Relaxed structures: P63/mmc WSe2(0001) on Fm-3m SnTe(110)

12 cells of WSe2(0001) on 4 of SnTe(110), with [11-20] along [001]; the film is strained by +4.5% and −4.0% in the plane and +0.4% along its normal. The learned potential PET-MAD placed the film on the substrate, for up to three pairs of terminations. DFT then relaxed up to 6 Å on each side of the interface, with the rest of the substrate held and the rest of the film rigid, and the same atoms of each slab alone.

The interface (96 Se, 40 Sn, 40 Te and 48 W atoms), relaxed in r2SCAN+rVV10:
224
Lattice="0 6.3372 0 -17.9243 0 0 0 0 60.48" pbc="T T F"
Te -15.687 6.263 6.903
Te -11.206 6.263 6.903
Te -6.725 6.263 6.903
Te -2.244 6.263 6.903
Sn -15.684 3.332 6.999
Sn -11.203 3.332 6.999
Sn -6.722 3.332 6.999
Sn -2.241 3.332 6.999
Sn -17.922 6.334 8.936
Sn -13.441 6.334 8.936
Sn -8.96 6.334 8.936
Sn -4.479 6.334 8.936
Te -13.446 3.12 9.01
Te -8.965 3.12 9.01
Te -4.484 3.12 9.01
Te -0.003 3.12 9.01
Te -15.684 0 11.388
Te -11.203 0 11.388
Te -6.722 0 11.388
Te -2.24 0 11.388
Sn -15.684 3.169 11.388
Sn -11.203 3.169 11.388
Sn -6.722 3.169 11.388
Sn -2.24 3.169 11.388
Sn -13.443 0 13.629
Sn -8.962 0 13.629
Sn -4.481 0 13.629
Sn 0 0 13.629
Te -13.443 3.169 13.629
Te -8.962 3.169 13.629
Te -4.481 3.169 13.629
Te 0 3.169 13.629
Te -15.684 0 15.869
Te -11.203 0 15.869
Te -6.722 0 15.869
Te -2.24 0 15.869
Sn -15.684 3.169 15.869
Sn -11.203 3.169 15.869
Sn -6.722 3.169 15.869
Sn -2.24 3.169 15.869
Sn -13.443 0 18.11
Sn -8.962 0 18.11
Sn -4.481 0 18.11
Sn 0 0 18.11
Te -13.443 3.169 18.11
Te -8.962 3.169 18.11
Te -4.481 3.169 18.11
Te 0 3.169 18.11
Te -15.684 0 20.35
Te -11.203 0 20.35
Te -6.722 0 20.35
Te -2.24 0 20.35
Sn -15.684 3.169 20.35
Sn -11.203 3.169 20.35
Sn -6.722 3.169 20.35
Sn -2.24 3.169 20.35
Sn -13.446 0.087 22.479
Sn -8.967 0.06 22.474
Sn -4.475 0.091 22.477
Sn 0.001 0.091 22.477
Te -13.436 3.141 22.52
Te -0.007 3.145 22.518
Te -8.976 3.161 22.515
Te -4.469 3.163 22.516
Te -11.195 0.004 24.908
Te -2.236 0.032 24.907
Te -6.727 0.1 24.871
Sn -15.685 3.162 24.929
Sn -6.726 3.233 24.925
Te -15.688 6.279 24.879
Sn -11.194 3.179 24.968
Sn -2.242 3.211 24.966
Sn -17.907 0.204 26.934
Sn -13.46 0.164 26.919
Sn -8.939 6.22 26.93
Sn -4.505 6.256 26.913
Te -17.896 3.113 26.971
Te -13.474 3.076 26.966
Te -8.927 3.273 26.97
Te -4.516 3.311 26.958
Se -12.89 0.881 30.394
Se -6.923 0.871 30.364
Se -0.959 0.878 30.381
Se -9.928 2.449 30.387
Se -3.924 2.442 30.402
Se -15.883 2.461 30.367
Se -6.921 4.039 30.367
Se -12.887 4.058 30.399
Se -0.965 4.051 30.385
Se -15.886 5.629 30.364
Se -9.922 5.621 30.381
Se -3.928 5.618 30.395
W -14.866 0.878 32.035
W -8.889 0.869 32.037
W -17.849 2.466 32.033
W -5.9 2.455 32.034
W -14.862 4.045 32.034
W -8.887 4.034 32.033
W -17.851 5.63 32.037
W -5.904 5.622 32.036
W -2.912 0.866 32.063
W -11.877 2.467 32.058
W -2.913 4.032 32.059
W -11.875 5.634 32.062
Se -12.909 0.882 33.713
Se -6.925 0.871 33.694
Se -0.938 0.879 33.704
Se -3.945 2.45 33.716
Se -15.888 2.462 33.695
Se -9.905 2.455 33.705
Se -12.907 4.05 33.716
Se -6.926 4.038 33.695
Se -0.942 4.045 33.706
Se -15.887 5.629 33.694
Se -9.901 5.621 33.704
Se -3.946 5.617 33.713
Se -14.811 0.875 36.946
Se -8.836 0.875 36.946
Se -2.862 0.875 36.946
Se -17.799 2.459 36.946
Se -11.824 2.459 36.946
Se -5.849 2.459 36.946
Se -14.811 4.043 36.946
Se -8.836 4.043 36.946
Se -2.862 4.043 36.946
Se -17.799 5.628 36.946
Se -11.824 5.628 36.946
Se -5.849 5.628 36.946
W -12.847 0.874 38.61
W -6.872 0.874 38.61
W -0.897 0.874 38.61
W -15.834 2.458 38.61
W -9.859 2.458 38.61
W -3.884 2.458 38.61
W -12.847 4.043 38.61
W -6.872 4.043 38.61
W -0.897 4.043 38.61
W -15.834 5.627 38.61
W -9.859 5.627 38.61
W -3.884 5.627 38.61
Se -14.813 0.875 40.274
Se -8.838 0.875 40.274
Se -2.864 0.875 40.274
Se -17.8 2.459 40.274
Se -11.826 2.459 40.274
Se -5.851 2.459 40.274
Se -14.813 4.044 40.274
Se -8.838 4.044 40.274
Se -2.864 4.044 40.274
Se -17.8 5.628 40.274
Se -11.826 5.628 40.274
Se -5.851 5.628 40.274
Se -12.85 0.872 43.513
Se -6.875 0.872 43.513
Se -0.9 0.872 43.513
Se -15.837 2.456 43.513
Se -9.863 2.456 43.513
Se -3.888 2.456 43.513
Se -12.85 4.04 43.513
Se -6.875 4.04 43.513
Se -0.9 4.04 43.513
Se -15.837 5.625 43.513
Se -9.863 5.625 43.513
Se -3.888 5.625 43.513
W -14.814 0.873 45.176
W -8.84 0.873 45.176
W -2.865 0.873 45.176
W -17.802 2.457 45.176
W -11.827 2.457 45.176
W -5.852 2.457 45.176
W -14.814 4.041 45.176
W -8.84 4.041 45.176
W -2.865 4.041 45.176
W -17.802 5.626 45.176
W -11.827 5.626 45.176
W -5.852 5.626 45.176
Se -12.849 0.872 46.839
Se -6.874 0.872 46.839
Se -0.899 0.872 46.839
Se -15.836 2.457 46.839
Se -9.861 2.457 46.839
Se -3.887 2.457 46.839
Se -12.849 4.041 46.839
Se -6.874 4.041 46.839
Se -0.899 4.041 46.839
Se -15.836 5.625 46.839
Se -9.861 5.625 46.839
Se -3.887 5.625 46.839
Se -14.756 0.874 50.174
Se -8.781 0.874 50.174
Se -2.806 0.874 50.174
Se -17.743 2.459 50.174
Se -11.768 2.459 50.174
Se -5.794 2.459 50.174
Se -14.756 4.043 50.174
Se -8.781 4.043 50.174
Se -2.806 4.043 50.174
Se -17.743 5.627 50.174
Se -11.768 5.627 50.174
Se -5.794 5.627 50.174
W -12.793 0.874 51.833
W -6.818 0.874 51.833
W -0.843 0.874 51.833
W -15.78 2.458 51.833
W -9.805 2.458 51.833
W -3.83 2.458 51.833
W -12.793 4.043 51.833
W -6.818 4.043 51.833
W -0.843 4.043 51.833
W -15.78 5.627 51.833
W -9.805 5.627 51.833
W -3.83 5.627 51.833
Se -14.758 0.875 53.495
Se -8.784 0.875 53.495
Se -2.809 0.875 53.495
Se -17.746 2.459 53.495
Se -11.771 2.459 53.495
Se -5.796 2.459 53.495
Se -14.758 4.043 53.495
Se -8.784 4.043 53.495
Se -2.809 4.043 53.495
Se -17.746 5.628 53.495
Se -11.771 5.628 53.495
Se -5.796 5.628 53.495

The strained slab of P63/mmc WSe2(0001) alone (96 Se and 48 W atoms), relaxed in r2SCAN+rVV10:
144
Lattice="0 6.3372 0 -17.9243 0 0 0 0 38.4" pbc="T T F"
Se -12.888 0.878 7.592
Se -6.914 0.879 7.592
Se -0.939 0.878 7.592
Se -15.876 2.462 7.592
Se -9.9 2.463 7.592
Se -3.926 2.463 7.592
Se -12.888 4.047 7.592
Se -6.913 4.047 7.592
Se -0.939 4.047 7.592
Se -15.876 5.63 7.592
Se -9.901 5.632 7.592
Se -3.926 5.632 7.592
W -14.856 0.878 9.253
W -8.881 0.879 9.254
W -2.907 0.879 9.254
W -17.844 2.463 9.254
W -11.869 2.462 9.253
W -5.894 2.463 9.254
W -14.856 4.047 9.254
W -8.881 4.048 9.254
W -2.907 4.047 9.254
W -17.844 5.631 9.254
W -11.869 5.631 9.254
W -5.894 5.632 9.253
Se -12.892 0.878 10.912
Se -6.917 0.878 10.912
Se -0.943 0.877 10.912
Se -15.879 2.461 10.912
Se -9.905 2.462 10.912
Se -3.93 2.462 10.913
Se -12.892 4.045 10.912
Se -6.917 4.047 10.912
Se -0.943 4.046 10.912
Se -15.88 5.63 10.912
Se -9.905 5.63 10.912
Se -3.93 5.63 10.912
Se -14.78 0.882 14.259
Se -8.805 0.882 14.259
Se -2.83 0.882 14.259
Se -17.767 2.467 14.259
Se -11.793 2.467 14.259
Se -5.818 2.467 14.259
Se -14.78 4.051 14.259
Se -8.805 4.051 14.259
Se -2.83 4.051 14.259
Se -17.767 5.635 14.259
Se -11.793 5.635 14.259
Se -5.818 5.635 14.259
W -12.815 0.882 15.923
W -6.841 0.882 15.923
W -0.866 0.882 15.923
W -15.803 2.466 15.923
W -9.828 2.466 15.923
W -3.853 2.466 15.923
W -12.815 4.05 15.923
W -6.841 4.05 15.923
W -0.866 4.05 15.923
W -15.803 5.635 15.923
W -9.828 5.635 15.923
W -3.853 5.635 15.923
Se -14.782 0.883 17.587
Se -8.807 0.883 17.587
Se -2.832 0.883 17.587
Se -17.769 2.467 17.587
Se -11.794 2.467 17.587
Se -5.82 2.467 17.587
Se -14.782 4.051 17.587
Se -8.807 4.051 17.587
Se -2.832 4.051 17.587
Se -17.769 5.636 17.587
Se -11.794 5.636 17.587
Se -5.82 5.636 17.587
Se -12.819 0.879 20.826
Se -6.844 0.879 20.826
Se -0.869 0.879 20.826
Se -15.806 2.464 20.826
Se -9.832 2.464 20.826
Se -3.857 2.464 20.826
Se -12.819 4.048 20.826
Se -6.844 4.048 20.826
Se -0.869 4.048 20.826
Se -15.806 5.632 20.826
Se -9.832 5.632 20.826
Se -3.857 5.632 20.826
W -14.783 0.88 22.489
W -8.809 0.88 22.489
W -2.834 0.88 22.489
W -17.771 2.465 22.489
W -11.796 2.465 22.489
W -5.821 2.465 22.489
W -14.783 4.049 22.489
W -8.809 4.049 22.489
W -2.834 4.049 22.489
W -17.771 5.633 22.489
W -11.796 5.633 22.489
W -5.821 5.633 22.489
Se -12.818 0.88 24.152
Se -6.843 0.88 24.152
Se -0.868 0.88 24.152
Se -15.805 2.464 24.152
Se -9.83 2.464 24.152
Se -3.856 2.464 24.152
Se -12.818 4.048 24.152
Se -6.843 4.048 24.152
Se -0.868 4.048 24.152
Se -15.805 5.633 24.152
Se -9.83 5.633 24.152
Se -3.856 5.633 24.152
Se -14.725 0.882 27.487
Se -8.75 0.882 27.487
Se -2.775 0.882 27.487
Se -17.712 2.466 27.487
Se -11.737 2.466 27.487
Se -5.763 2.466 27.487
Se -14.725 4.051 27.487
Se -8.75 4.051 27.487
Se -2.775 4.051 27.487
Se -17.712 5.635 27.487
Se -11.737 5.635 27.487
Se -5.763 5.635 27.487
W -12.761 0.882 29.146
W -6.787 0.882 29.146
W -0.812 0.882 29.146
W -15.749 2.466 29.146
W -9.774 2.466 29.146
W -3.799 2.466 29.146
W -12.761 4.05 29.146
W -6.787 4.05 29.146
W -0.812 4.05 29.146
W -15.749 5.635 29.146
W -9.774 5.635 29.146
W -3.799 5.635 29.146
Se -14.727 0.882 30.808
Se -8.752 0.882 30.808
Se -2.778 0.882 30.808
Se -17.715 2.467 30.808
Se -11.74 2.467 30.808
Se -5.765 2.467 30.808
Se -14.727 4.051 30.808
Se -8.752 4.051 30.808
Se -2.778 4.051 30.808
Se -17.715 5.635 30.808
Se -11.74 5.635 30.808
Se -5.765 5.635 30.808
